Relaxed surfaces of CdAl2S4 (I-42m)

Miller indices refer to the conventional cell with roughly a = 5.4 Å, c = 10.5 Å. A slab's termination, or an adsorbate's site, needn't be the most stable one. Unless it was free, the lattice is the bulk crystal's, which may come from another functional.

A (001) slab (12 Al, 6 Cd and 24 S atoms), relaxed in r2SCAN+rVV10 with the first 16 atoms held:
42
Lattice="7.3366 0 0 0 7.3366 0 0 0 31.6019" pbc="T T F"
Cd 3.668 0 12.931
Cd 0 3.668 12.931
S 1.677 0 14.472
S 5.659 0 14.472
S 1.991 3.668 14.472
S 5.346 3.668 14.472
Al 1.834 1.834 15.801
Al 5.502 1.834 15.801
Al 1.834 5.502 15.801
Al 5.502 5.502 15.801
S 3.668 1.677 17.13
S 0 1.991 17.13
S 0 5.346 17.13
S 3.668 5.659 17.13
Cd 0 0 18.671
Cd 3.668 3.668 18.671
Cd 0 0 8.04
S 1.832 3.668 8.663
S 5.505 3.668 8.663
S 2.187 0 8.79
S 5.15 0 8.79
Al 1.872 1.97 10.069
Al 5.464 1.97 10.069
Al 1.872 5.366 10.069
Al 5.464 5.366 10.069
S 0 1.676 11.347
S 0 5.661 11.347
S 3.668 2.012 11.45
S 3.668 5.325 11.45
S 2.012 0 20.152
S 5.325 0 20.152
S 1.675 3.668 20.255
S 5.661 3.668 20.255
Al 1.97 1.796 21.533
Al 5.366 1.796 21.533
Al 1.97 5.541 21.533
Al 5.366 5.541 21.533
S 0 1.481 22.812
S 0 5.856 22.812
S 3.668 1.836 22.939
S 3.668 5.5 22.939
Cd 0 3.668 23.558
